Relaxed point defects in Rh2As (Pnma)

Each is one defect in a periodic cell, named by the atoms that it adds and removes. Nearby atoms may have rearranged, and its site needn't be the most stable one. Unless it was free, the lattice is the bulk crystal's, which may come from another functional.

One interstitial He atom (As16HeRh32), relaxed in r2SCAN with the lattice free:
49
Lattice="6.2086 0 7.5796 5.8409 0 -7.2809 -6.0248 7.8517 -0.1494" pbc="T T T"
Rh 5.952 1.016 -6.061
He 0.961 4.919 -5.518
Rh 3.18 0.963 -4.886
Rh 3.288 4.919 -4.926
As 1.516 2.864 -4.453
As 1.516 6.973 -4.453
Rh -0.907 6.858 -4.231
Rh 5.051 2.923 -4.045
Rh 0.833 4.919 -3.113
Rh 6.794 1.02 -3.008
As 4.384 0.944 -2.76
As 4.377 4.919 -2.807
Rh -3.352 6.865 -2.509
Rh 2.64 2.911 -2.306
Rh 2.64 6.926 -2.306
Rh -0.115 2.95 -1.186
Rh -0.115 6.887 -1.186
Rh 5.873 2.968 -1.03
As 1.449 0.976 -0.827
As 1.356 4.919 -0.789
As 7.474 1.01 -0.678
As 7.48 4.919 -0.693
Rh -2.171 4.919 -0.638
Rh 3.721 4.919 -0.605
Rh 3.853 0.969 -0.485
Rh 9.877 1.017 -0.336
Rh -3.849 6.904 0.492
Rh 2.154 2.948 0.652
Rh 2.154 6.889 0.652
Rh 8.2 2.933 0.791
As -1.463 2.985 0.873
As -1.463 6.852 0.873
As 4.513 2.811 1.019
Rh 5.658 4.919 1.038
As 4.513 7.026 1.019
Rh 0.131 4.919 1.283
Rh 6.136 0.97 1.369
Rh 3.364 1.023 2.544
Rh 3.268 4.919 2.568
As 1.628 2.969 2.949
As 1.628 6.868 2.949
Rh -0.79 6.915 3.236
Rh 5.302 2.979 3.349
Rh 0.931 4.919 4.261
Rh 6.978 0.965 4.422
As 4.592 4.919 4.647
As 4.567 1.041 4.67
Rh 2.857 2.972 5.071
Rh 0.032 6.869 6.251

One interstitial H atom (As24HRh48), relaxed in r2SCAN with the lattice free:
73
Lattice="-5.8656 0.0328 7.3283 0.1692 0.0533 14.7916 -0.012 11.8036 0.0425" pbc="T T T"
Rh -0.84 2.97 3.195
Rh -0.809 6.897 3.202
Rh -0.854 10.858 3.236
As -1.55 1.007 4.531
As -1.511 4.936 4.524
As -1.481 8.864 4.5
Rh -3.19 6.912 4.933
Rh -3.185 2.966 4.961
Rh -3.232 10.854 4.974
Rh -0.078 2.994 6.202
Rh -0.064 6.924 6.154
Rh -0.066 10.832 6.194
As -4.452 8.869 6.379
As -4.442 1.006 6.481
As -4.445 4.948 6.482
Rh -2.061 0.993 6.835
Rh -2.054 4.954 6.813
Rh -2.072 8.888 6.773
Rh -3.751 2.989 7.919
Rh -3.759 6.909 7.911
Rh -3.733 10.812 8.028
As -1.355 6.912 8.238
As -1.365 2.979 8.263
As -1.335 10.846 8.281
Rh -5.77 8.862 8.493
Rh -5.705 1.014 8.565
Rh -5.733 4.954 8.565
H -3.986 9.226 8.786
Rh -2.551 8.813 9.734
Rh -2.625 1.042 9.801
Rh -2.61 4.952 9.779
As -4.294 3.003 10.216
As -4.281 6.892 10.218
As -4.326 11.023 10.312
Rh -0.745 2.994 10.598
Rh -0.735 6.902 10.588
Rh -0.775 10.859 10.633
Rh -4.973 4.954 11.549
Rh -4.929 8.934 11.484
Rh -5.015 1.089 11.603
As -1.423 1.03 11.929
As -1.423 4.957 11.922
As -1.415 8.874 11.919
Rh -3.098 6.938 12.344
Rh -3.093 3.005 12.362
Rh -3.124 10.914 12.404
Rh 0.021 2.999 13.572
Rh 0.005 6.942 13.551
Rh 0.038 10.855 13.595
As -4.373 8.916 13.847
As -4.347 1.057 13.91
As -4.36 4.978 13.882
Rh -1.946 1.036 14.228
Rh -1.966 4.97 14.213
Rh -1.989 8.918 14.192
Rh -3.66 3.017 15.318
Rh -3.67 6.95 15.296
Rh -3.666 10.87 15.341
As -1.281 6.924 15.646
As -1.266 3.007 15.652
As -1.271 10.868 15.675
Rh -5.666 8.916 15.931
Rh -5.64 1.044 15.973
Rh -5.652 4.984 15.958
Rh -2.542 1.055 17.172
Rh -2.525 4.996 17.179
Rh -2.496 8.906 17.155
As -4.205 3.029 17.611
As -4.198 6.939 17.587
As -4.228 10.923 17.621
Rh -4.896 1.066 18.931
Rh -4.882 4.987 18.938
Rh -4.881 8.924 18.85

One interstitial B atom (As24BRh48), relaxed in r2SCAN with the lattice free:
73
Lattice="-5.9043 0 7.2923 0.2508 0.0001 14.7868 0 11.7641 0" pbc="T T T"
Rh -0.077 8.826 1.061
Rh -0.838 2.944 3.165
Rh -0.845 6.824 3.233
Rh -0.845 10.829 3.233
As -1.416 8.826 4.432
As -1.571 1.016 4.54
As -1.571 4.872 4.54
Rh -3.265 6.846 4.935
Rh -3.265 10.806 4.935
Rh -3.214 2.944 4.962
Rh 0.028 6.922 6.145
Rh 0.028 10.731 6.145
Rh -0.022 2.944 6.33
As -4.426 8.826 6.304
As -4.433 0.962 6.465
As -4.433 4.927 6.465
Rh -2.02 8.826 6.68
Rh -2.056 0.93 6.839
Rh -2.056 4.958 6.839
Rh -3.741 2.944 7.938
Rh -3.716 7.002 8.004
Rh -3.716 10.65 8.004
As -1.271 6.876 8.232
As -1.271 10.777 8.231
As -1.372 2.944 8.313
Rh -5.727 0.938 8.509
Rh -5.727 4.951 8.509
B -4.175 8.826 9.13
Rh -2.278 8.826 9.644
Rh -2.558 0.988 9.799
Rh -2.558 4.9 9.799
As -4.311 2.944 10.218
As -4.364 6.562 10.224
As -4.364 11.09 10.224
Rh -0.684 2.944 10.635
Rh -0.65 6.837 10.603
Rh -0.65 10.815 10.603
Rh -4.85 8.826 11.159
Rh -5.075 1.083 11.639
Rh -5.075 4.806 11.639
As -1.363 0.978 11.931
As -1.363 4.911 11.931
As -1.314 8.826 11.883
Rh -3.133 6.827 12.285
Rh -3.133 10.825 12.285
Rh -3.084 2.944 12.351
Rh 0.156 2.944 13.626
Rh 0.141 6.888 13.586
Rh 0.141 10.764 13.586
As -4.342 8.826 13.688
As -4.308 1 13.905
As -4.308 4.889 13.905
Rh -1.994 8.826 14.088
Rh -1.896 0.997 14.208
Rh -1.896 4.892 14.208
Rh -3.613 2.944 15.324
Rh -3.623 6.858 15.271
Rh -3.623 10.795 15.271
As -1.203 2.944 15.646
As -1.246 6.82 15.637
As -1.246 10.833 15.637
Rh -5.57 8.826 15.827
Rh -5.656 0.988 15.935
Rh -5.656 4.9 15.935
Rh -2.427 8.826 17.115
Rh -2.473 0.982 17.173
Rh -2.473 4.906 17.173
As -4.176 2.944 17.605
As -4.15 6.833 17.557
As -4.15 10.82 17.557
Rh -4.82 8.826 18.779
Rh -4.856 0.999 18.922
Rh -4.856 4.89 18.922

One interstitial N atom (As24NRh48), relaxed in r2SCAN with the lattice free:
73
Lattice="-5.8973 0.0227 7.3081 0.2115 0.0333 14.7871 -0.0114 11.8169 0.0266" pbc="T T T"
Rh -0.845 2.991 3.127
Rh -0.804 6.918 3.192
Rh -0.913 10.864 3.221
As -1.555 1.05 4.484
As -1.512 4.933 4.49
As -1.469 8.866 4.512
Rh -3.201 2.989 4.904
Rh -3.156 6.906 4.918
Rh -3.238 10.867 4.976
Rh -0.035 6.954 6.116
Rh -0.035 10.828 6.113
Rh -0.013 2.992 6.196
As -4.427 1.002 6.44
As -4.426 4.89 6.44
As -4.415 8.925 6.484
Rh -2.029 1.012 6.782
Rh -2.036 4.938 6.782
Rh -2.022 8.903 6.796
Rh -3.735 2.964 7.886
Rh -3.729 6.903 7.852
Rh -3.665 10.853 7.955
As -1.348 2.973 8.233
As -1.321 6.899 8.177
As -1.279 10.887 8.214
Rh -5.74 0.996 8.494
Rh -5.742 4.948 8.505
Rh -5.705 8.906 8.549
Rh -2.61 4.941 9.748
Rh -2.622 8.688 9.688
Rh -2.587 1.049 9.791
As -4.315 6.891 10.142
As -4.463 11.049 10.131
As -4.315 3.004 10.17
Rh -0.709 6.867 10.516
Rh -0.698 3.007 10.557
Rh -0.653 10.913 10.576
N -2.031 9.708 11.245
Rh -4.943 8.954 11.421
Rh -5.067 1.107 11.531
Rh -5.012 4.94 11.502
As -1.37 1.094 11.909
As -1.41 4.926 11.89
Rh -3.21 10.935 12.213
Rh -3.099 3.006 12.307
Rh -3.163 6.885 12.318
As -1.219 8.41 12.271
Rh 0.068 2.97 13.561
Rh 0.137 6.903 13.726
Rh 0.123 10.865 13.654
As -4.354 1.044 13.846
As -4.338 4.974 13.834
As -4.314 8.916 13.802
Rh -1.948 1.019 14.179
Rh -1.934 4.965 14.186
Rh -1.942 8.902 14.406
Rh -3.642 3.003 15.285
Rh -3.69 6.928 15.291
Rh -3.682 10.883 15.292
As -1.25 2.987 15.603
As -1.29 6.884 15.698
As -1.27 10.911 15.66
Rh -5.653 1.04 15.923
Rh -5.666 4.965 15.89
Rh -5.683 8.923 15.884
Rh -2.537 1.036 17.143
Rh -2.514 4.998 17.159
Rh -2.582 8.902 17.241
As -4.195 3.035 17.572
As -4.192 6.949 17.595
As -4.149 10.889 17.604
Rh -4.87 1.06 18.891
Rh -4.89 4.986 18.917
Rh -4.884 8.918 18.939

One interstitial C atom (As24CRh48), relaxed in r2SCAN with the lattice free:
73
Lattice="-5.9152 0 7.308 0.2295 0 14.7972 0 11.7666 0" pbc="T T T"
Rh -0.804 2.956 3.161
Rh -0.804 6.841 3.161
Rh -0.86 10.781 3.378
As -1.492 4.898 4.493
As -1.512 1.028 4.558
As -1.512 8.768 4.558
Rh -3.175 2.938 4.924
Rh -3.175 6.858 4.924
Rh -3.283 10.781 5.007
Rh -0.033 2.932 6.144
Rh -0.033 6.865 6.144
Rh -0.082 10.781 6.291
As -4.434 0.998 6.47
As -4.469 4.898 6.468
As -4.434 8.798 6.47
Rh -2.051 0.965 6.84
Rh -2.066 4.898 6.781
Rh -2.051 8.831 6.84
Rh -3.786 2.933 7.886
Rh -3.786 6.863 7.886
Rh -3.711 10.781 8.018
As -1.372 2.951 8.171
As -1.372 6.846 8.171
As -1.349 10.781 8.443
Rh -5.831 0.937 8.531
Rh -5.828 4.898 8.477
Rh -5.831 8.859 8.531
Rh -2.612 4.898 9.745
Rh -2.533 1.01 9.833
Rh -2.533 8.786 9.833
As -4.316 2.925 10.166
As -4.316 6.872 10.166
As -4.369 10.781 10.237
Rh -0.576 3.063 10.41
Rh -0.576 6.733 10.41
Rh -0.875 10.781 11.053
Rh -5.019 0.998 11.512
Rh -5.001 4.898 11.467
Rh -5.019 8.798 11.512
As -1.296 1.374 11.872
As -1.371 4.898 11.87
As -1.296 8.423 11.872
Rh -3.135 2.954 12.304
Rh -3.135 6.842 12.304
Rh -3.371 10.781 12.486
C -1.534 10.781 13.009
Rh 0.038 2.878 13.592
Rh 0.038 6.918 13.592
As -4.298 4.898 13.777
As -4.428 0.971 13.892
As -4.428 8.825 13.892
Rh -1.977 0.814 14.073
Rh -1.977 8.983 14.073
Rh -1.932 4.898 14.16
Rh -3.615 2.868 15.258
Rh -3.615 6.929 15.258
Rh -3.666 10.781 15.454
As -1.248 2.904 15.631
As -1.248 6.893 15.631
Rh -5.642 4.898 15.739
As -1.28 10.781 15.876
Rh -5.714 0.901 15.989
Rh -5.714 8.895 15.989
Rh -2.484 4.898 17.145
Rh -2.422 0.996 17.195
Rh -2.422 8.8 17.195
As -4.096 2.983 17.565
As -4.096 6.813 17.565
As -4.307 10.781 17.695
Rh -4.842 1.035 18.871
Rh -4.842 8.762 18.871
Rh -4.854 4.898 18.969
Rh -5.68 10.781 21.052

One interstitial Al atom (AlAs24Rh48), relaxed in r2SCAN with the lattice free:
73
Lattice="-5.9745 0 7.3883 0.0978 0.0001 14.8548 0 11.9271 -0.0001" pbc="T T T"
Rh -1.373 10.931 2.874
Rh -0.744 3.015 3.148
Rh -0.744 6.919 3.148
As -1.447 1.143 4.521
As -1.447 8.791 4.521
As -1.453 4.967 4.573
Rh -3.124 2.98 4.984
Rh -3.124 6.954 4.984
Rh -0.618 10.931 5.498
Rh -3.595 10.931 5.555
Rh -0.133 2.964 6.11
Rh -0.133 6.97 6.11
As -4.423 1.053 6.572
As -4.432 4.967 6.556
As -4.423 8.881 6.572
Rh -2.029 0.973 6.869
Rh -2.056 4.967 6.869
Rh -2.029 8.961 6.869
As -0.977 10.931 7.895
Rh -3.727 2.966 7.951
Rh -3.727 6.968 7.951
As -1.318 2.997 8.258
As -1.318 6.937 8.258
Rh -3.417 10.931 8.336
Rh -5.745 0.911 8.547
Rh -5.745 9.023 8.547
Rh -5.713 4.967 8.602
Rh -2.526 1.133 9.946
Rh -2.653 4.967 9.869
Rh -2.526 8.801 9.946
As -5.01 10.931 10.015
As -4.32 2.998 10.238
As -4.32 6.936 10.238
Rh -0.423 10.931 10.166
Rh -0.654 3.069 10.588
Rh -0.654 6.866 10.588
Al -2.717 10.931 11.163
Rh -4.985 0.892 11.504
Rh -4.985 9.043 11.504
Rh -5.04 4.967 11.598
As -1.404 4.967 11.981
As -1.365 1.292 12.067
As -1.365 8.642 12.067
Rh -3.138 3 12.351
Rh -3.138 6.934 12.351
Rh -0.846 10.931 12.844
Rh -3.918 10.931 13.245
Rh 0.014 2.97 13.68
Rh 0.014 6.964 13.679
As -4.413 1.254 13.897
As -4.4 4.967 13.897
As -4.413 8.681 13.897
Rh -1.972 4.967 14.267
Rh -2.062 1.05 14.361
Rh -2.062 8.885 14.361
As -1.106 10.931 15.278
Rh -3.731 3.102 15.367
Rh -3.731 6.832 15.367
As -1.319 3.033 15.711
As -1.319 6.902 15.711
Rh -3.442 10.931 15.839
Rh -5.634 1.087 15.952
Rh -5.747 4.967 15.99
Rh -5.634 8.847 15.952
Rh -2.716 1.245 17.334
Rh -2.587 4.967 17.327
Rh -2.716 8.69 17.334
As -4.262 3.074 17.709
As -4.262 6.861 17.709
As -4.039 10.931 18.073
Rh -4.999 0.992 19.085
Rh -4.963 4.967 19.126
Rh -4.999 8.943 19.085

One interstitial Cl atom (As24ClRh48), relaxed in r2SCAN with the lattice free:
73
Lattice="5.9627 0.0004 7.2947 0.2565 -0.0054 -14.8003 -0.0021 11.839 0.0031" pbc="T T T"
Rh 0.406 8.853 -13.632
Rh 0.473 1.007 -13.472
Rh 0.482 4.995 -13.541
As 1.672 6.791 -12.126
As 1.748 2.958 -11.957
As 1.761 10.887 -11.949
Rh 1.12 8.803 -10.844
Rh 1.045 0.938 -10.48
Rh 1.059 4.95 -10.509
Rh 3.225 6.771 -10.259
Rh 3.245 10.861 -10.038
Rh 3.072 2.924 -9.941
As 1.932 8.041 -8.803
As 1.737 1.073 -8.245
As 1.593 4.856 -8.224
Rh 4.156 1.048 -7.988
Rh 4.018 4.959 -7.996
Rh 4.031 8.897 -8.03
Cl 0.895 9.88 -7.627
Rh 2.367 2.983 -6.91
Rh 2.301 6.826 -6.82
Rh 2.608 11.029 -6.758
As 4.723 6.923 -6.675
As 4.95 10.869 -6.678
As 4.763 3.025 -6.63
Rh 0.481 1.042 -6.169
Rh 0.345 4.877 -6.141
Rh 0.241 8.493 -5.971
Rh 3.286 1.04 -4.878
Rh 3.221 4.934 -4.911
Rh 3.179 8.891 -4.846
As 1.62 2.953 -4.607
As 1.671 6.86 -4.492
As 1.706 10.911 -4.532
Rh 5.228 6.896 -4.366
Rh 5.334 2.997 -4.349
Rh 5.31 10.802 -4.337
Rh 0.894 8.836 -3.16
Rh 0.928 1.011 -3.137
Rh 0.935 4.901 -3.144
As 4.592 1.087 -2.873
As 4.604 4.953 -2.889
As 4.643 8.894 -2.851
Rh 3.022 2.997 -2.612
Rh 2.989 6.956 -2.476
Rh 2.738 10.765 -2.364
Rh 5.322 11.057 -1.508
Rh 5.726 6.898 -1.382
Rh 5.813 2.961 -1.347
As 1.45 4.948 -0.858
As 1.504 8.904 -0.877
As 1.366 1.069 -0.828
Rh 3.855 4.913 -0.578
Rh 3.724 1.139 -0.542
Rh 3.915 8.967 -0.461
Rh 2.161 6.941 0.42
Rh 2.09 3.021 0.525
Rh 2.032 10.885 0.504
As 4.562 2.995 0.765
As 4.535 6.811 0.806
As 4.384 11.107 0.821
Rh 3.155 4.88 2.414
Rh 3.264 8.886 2.391
Rh 3.088 0.98 2.476
Rh 5.174 2.914 3.035
Rh 5.275 10.868 2.958
Rh 5.208 6.837 3.096
As 4.488 0.986 4.472
As 4.493 4.793 4.499
As 4.494 8.908 4.454
Rh 5.729 10.859 5.947
Rh 5.712 3.028 6.05
Rh 5.726 6.895 6.012

One interstitial F atom (As24FRh48), relaxed in r2SCAN with the lattice free:
73
Lattice="5.9425 -0.0555 7.3304 0.1629 0.095 -14.7932 -0.0153 11.8114 -0.076" pbc="T T T"
Rh 0.35 8.925 -13.614
Rh 0.355 1.111 -13.521
Rh 0.398 5.061 -13.541
As 1.608 6.915 -12.092
As 1.675 3.043 -11.98
As 1.682 10.909 -12.042
Rh 0.959 8.935 -10.735
Rh 1.027 1.055 -10.577
Rh 0.967 5.008 -10.542
Rh 3.035 6.88 -10.124
Rh 3.024 10.889 -10.008
Rh 2.991 3.011 -9.932
As 1.786 8.325 -8.683
As 1.581 0.939 -8.275
As 1.531 4.902 -8.265
Rh 3.996 1.066 -8.006
Rh 3.944 4.976 -7.959
Rh 3.957 8.919 -8.007
F 0.761 9.836 -7.557
Rh 2.217 2.954 -6.973
Rh 2.214 6.867 -6.878
Rh 2.461 10.961 -6.861
As 4.784 10.907 -6.711
As 4.625 3.021 -6.624
As 4.635 6.947 -6.647
Rh 0.287 1.009 -6.23
Rh 0.311 4.92 -6.159
Rh 0.264 8.543 -5.927
Rh 3.276 1.061 -4.951
Rh 3.178 4.931 -4.975
Rh 3.143 8.875 -4.931
As 1.598 2.958 -4.637
As 1.641 10.867 -4.629
As 1.608 6.865 -4.535
Rh 5.211 10.838 -4.404
Rh 5.229 3.013 -4.34
Rh 5.156 6.909 -4.346
Rh 0.904 1.012 -3.211
Rh 0.914 4.916 -3.168
Rh 0.868 8.85 -3.17
As 4.534 1.059 -2.89
As 4.506 4.961 -2.896
As 4.515 8.933 -2.868
Rh 2.947 3.005 -2.589
Rh 2.918 6.937 -2.484
Rh 2.776 10.796 -2.505
Rh 5.451 11.09 -1.604
Rh 5.741 2.954 -1.374
Rh 5.682 6.926 -1.372
As 1.357 1.044 -0.888
As 1.441 4.921 -0.875
As 1.478 8.868 -0.898
Rh 3.715 1.097 -0.579
Rh 3.848 4.914 -0.562
Rh 3.884 8.951 -0.502
Rh 2.147 6.911 0.413
Rh 2.027 10.866 0.407
Rh 2.091 2.987 0.494
As 4.414 11.027 0.708
As 4.538 2.965 0.764
As 4.53 6.85 0.797
Rh 3.15 0.956 2.422
Rh 3.109 4.882 2.423
Rh 3.152 8.836 2.384
Rh 5.186 10.764 2.923
Rh 5.141 2.917 3.046
Rh 5.109 6.806 3.119
As 4.435 8.871 4.443
As 4.451 0.946 4.468
As 4.453 4.797 4.509
Rh 5.674 10.813 5.915
Rh 5.686 2.937 6.044
Rh 5.721 6.821 6.034

One interstitial P atom (As24PRh48), relaxed in r2SCAN with the lattice free:
73
Lattice="5.9622 0.0644 7.3116 0.2733 -0.08 -14.8428 0.0529 11.7438 0.0624" pbc="T T T"
Rh 0.561 8.689 -13.564
Rh 0.617 0.915 -13.54
Rh 0.56 4.783 -13.497
As 1.786 10.694 -12.172
As 1.766 2.826 -11.97
As 1.75 6.782 -12.002
Rh 1.017 0.765 -10.38
Rh 1.08 4.803 -10.45
Rh 1.019 8.791 -10.419
Rh 3.451 10.671 -10.231
Rh 3.107 6.809 -10.007
Rh 3.07 2.8 -9.932
P 1.629 10.611 -9.107
As 1.703 8.067 -8.266
As 1.761 1.368 -8.179
As 1.696 4.812 -8.179
Rh 4.129 4.845 -8.018
Rh 4.018 8.721 -7.966
Rh 4.159 0.989 -7.897
Rh 2.342 10.826 -7.019
Rh 2.535 3.019 -6.707
As 4.779 10.666 -6.694
As 4.919 2.939 -6.604
Rh 2.553 6.646 -6.645
As 4.924 6.792 -6.644
Rh 0.552 8.746 -6.261
Rh 0.517 1.093 -6.114
Rh 0.43 4.829 -6.114
Rh 3.263 8.852 -4.987
Rh 3.225 0.887 -4.948
Rh 3.25 4.821 -4.686
As 1.709 10.733 -4.64
As 1.608 2.904 -4.494
As 1.624 6.797 -4.484
Rh 5.365 10.749 -4.436
Rh 5.353 2.846 -4.287
Rh 5.336 6.841 -4.322
Rh 0.942 8.763 -3.171
Rh 0.907 0.934 -3.145
Rh 0.918 4.843 -3.092
As 4.518 0.941 -2.875
As 4.522 8.745 -2.905
As 4.661 4.83 -2.775
Rh 2.974 2.873 -2.465
Rh 2.975 6.792 -2.482
Rh 2.894 10.719 -2.531
Rh 5.468 10.687 -1.499
Rh 5.707 6.777 -1.374
Rh 5.771 2.89 -1.329
As 1.492 1.013 -0.868
As 1.468 8.745 -0.874
As 1.503 4.86 -0.811
Rh 3.903 0.946 -0.476
Rh 3.909 4.844 -0.465
Rh 3.862 8.714 -0.528
Rh 2.154 10.732 0.368
Rh 2.199 2.929 0.537
Rh 2.172 6.803 0.517
As 4.615 2.893 0.831
As 4.598 6.811 0.808
As 4.564 10.641 0.773
Rh 3.074 0.97 2.468
Rh 3.049 4.887 2.543
Rh 3.097 8.822 2.463
Rh 5.324 10.817 2.928
Rh 5.136 2.968 3.115
Rh 5.18 6.843 3.061
As 4.495 1.041 4.537
As 4.466 4.91 4.523
As 4.533 8.734 4.506
Rh 5.703 10.764 6.032
Rh 5.771 2.968 6.079
Rh 5.743 6.899 6.051

One interstitial O atom (As24ORh48), relaxed in r2SCAN with the lattice free:
73
Lattice="5.9167 0.0337 7.3042 0.2075 -0.0527 -14.7773 0.0138 11.7983 0.0422" pbc="T T T"
Rh 0.727 1.109 -13.481
Rh 0.477 4.869 -13.494
Rh 0.522 8.811 -13.488
As 1.689 2.912 -11.994
As 1.707 6.848 -11.963
As 1.686 10.801 -12.023
Rh 1.01 0.926 -10.554
Rh 0.993 4.886 -10.524
Rh 1.056 8.797 -10.52
Rh 3.07 10.765 -9.954
Rh 2.992 2.93 -9.917
Rh 3.045 6.838 -9.908
As 1.435 0.977 -8.24
As 1.574 4.917 -8.246
As 1.572 8.835 -8.224
Rh 3.8 1.033 -8.065
Rh 3.99 8.774 -7.963
Rh 3.977 4.882 -7.919
O 5.333 11.668 -7.269
Rh 2.217 2.948 -6.906
Rh 2.256 6.866 -6.914
Rh 2.249 10.813 -6.883
As 4.627 2.911 -6.608
As 4.673 6.818 -6.61
As 4.484 10.378 -6.273
Rh 0.356 0.982 -6.068
Rh 0.366 4.917 -6.119
Rh 0.326 8.813 -6.112
Rh 3.13 0.961 -4.903
Rh 3.2 4.884 -4.944
Rh 3.146 8.804 -4.813
As 1.583 2.933 -4.576
As 1.587 6.799 -4.593
As 1.59 10.827 -4.546
Rh 5.193 2.924 -4.329
Rh 5.22 6.877 -4.331
Rh 5.22 10.79 -4.138
Rh 0.911 8.819 -3.184
Rh 0.826 0.942 -3.094
Rh 0.888 4.886 -3.123
As 4.514 0.991 -2.897
As 4.521 4.911 -2.906
As 4.562 8.788 -2.82
Rh 2.901 2.925 -2.536
Rh 2.91 6.865 -2.522
Rh 2.894 10.808 -2.489
Rh 5.814 2.96 -1.379
Rh 5.78 6.922 -1.361
Rh 5.84 10.802 -1.285
As 1.595 1.184 -0.906
As 1.485 4.949 -0.85
As 1.487 8.79 -0.881
Rh 3.925 4.955 -0.59
Rh 3.966 1.015 -0.548
Rh 3.869 8.865 -0.521
Rh 2.117 10.892 0.375
Rh 2.273 3.066 0.472
Rh 2.179 6.872 0.492
As 4.644 3.015 0.765
As 4.586 6.887 0.774
As 4.537 10.813 0.789
Rh 3.156 0.945 2.337
Rh 3.093 8.899 2.402
Rh 3.057 4.937 2.509
Rh 5.105 2.973 3.071
Rh 5.109 6.882 3.064
Rh 5.118 10.824 3.068
As 4.352 1.02 4.443
As 4.414 4.922 4.53
As 4.401 8.829 4.46
Rh 5.731 10.535 5.93
Rh 5.68 6.888 6.049
Rh 5.629 2.958 6.072
